Relaxed structures: Fm-3m Cu(111) on Fm-3m Mg2Ge(111)

3 cells of Cu(111) on 1 of Mg2Ge(111), with [11-2] along [10-1]; the film is strained by +2.6% and +2.6% in the plane and −1.7% along its normal. The learned potential PET-MAD placed the film on the substrate, for up to three pairs of terminations. DFT then relaxed up to 6 Å on each side of the interface, with the rest of the substrate held and the rest of the film rigid, and the same atoms of each slab alone.

The interface (18 Cu, 7 Ge and 14 Mg atoms), relaxed in r2SCAN+rVV10:
39
Lattice="4.4848 0 0 -2.2424 3.884 0 0 0 50.4" pbc="T T F"
Mg -0.001 2.59 7.585
Ge 2.241 3.884 8.288
Mg 2.243 1.295 9.287
Mg 0.001 0 11.085
Ge 2.243 1.295 12.026
Mg 0 2.589 12.925
Mg 2.242 1.295 14.756
Ge 0 2.589 15.672
Mg 0 0 16.587
Mg 0 2.589 18.418
Ge 0 0 19.334
Mg 2.242 1.295 20.249
Mg 0 0 22.08
Ge 2.242 1.295 22.995
Mg 0 2.589 23.911
Mg 2.242 1.295 25.742
Ge -0.003 2.59 26.651
Mg 2.242 3.882 27.579
Mg 0.002 2.581 29.365
Ge 2.245 3.875 30.41
Mg 2.243 1.286 30.863
Cu 0.699 1.236 32.895
Cu -1.461 2.606 32.904
Cu 0.807 3.796 32.883
Cu 2.255 1.238 34.851
Cu 0.013 2.538 34.888
Cu 2.254 3.834 34.942
Cu 3.736 1.244 36.905
Cu 1.502 2.517 36.905
Cu -0.726 3.825 36.905
Cu 0.755 1.23 38.919
Cu 2.997 2.525 38.919
Cu 0.754 3.82 38.919
Cu 2.247 1.224 40.92
Cu 0.004 2.519 40.92
Cu 2.247 3.814 40.92
Cu 3.742 1.226 42.908
Cu 1.5 2.52 42.908
Cu -0.743 3.815 42.908

The slab of Fm-3m Mg2Ge(111) alone (7 Ge and 14 Mg atoms), relaxed in r2SCAN+rVV10:
21
Lattice="4.4848 0 0 -2.2424 3.884 0 0 0 38.4" pbc="T T F"
Mg -0.001 2.59 7.454
Ge 2.241 3.884 8.156
Mg 2.243 1.295 9.155
Mg 0.001 0 10.953
Ge 2.243 1.295 11.894
Mg 0 2.589 12.794
Mg 2.242 1.295 14.625
Ge 0 2.589 15.54
Mg 0 0 16.456
Mg 0 2.589 18.287
Ge 0 0 19.202
Mg 2.242 1.295 20.118
Mg 0 0 21.949
Ge 2.242 1.295 22.864
Mg 0 2.589 23.78
Mg 2.242 1.295 25.61
Ge -0.001 2.59 26.529
Mg 4.484 0 27.462
Mg -0.004 2.59 29.269
Ge 4.48 0 30.267
Mg 2.239 1.294 30.954

The strained slab of Fm-3m Cu(111) alone (18 Cu atoms), relaxed in r2SCAN+rVV10:
18
Lattice="4.4848 0 0 -2.2424 3.884 0 0 0 23.04" pbc="T T F"
Cu 0.761 1.229 6.532
Cu 3.003 2.524 6.532
Cu 0.761 3.818 6.532
Cu 2.256 1.228 8.52
Cu 0.013 2.523 8.52
Cu 2.255 3.818 8.52
Cu 3.751 1.229 10.519
Cu 1.509 2.523 10.519
Cu -0.734 3.818 10.519
Cu 0.763 1.23 12.519
Cu 3.006 2.524 12.519
Cu 0.763 3.819 12.519
Cu 2.256 1.224 14.52
Cu 0.013 2.519 14.52
Cu 2.256 3.813 14.52
Cu 3.751 1.225 16.508
Cu 1.509 2.519 16.508
Cu -0.734 3.814 16.508
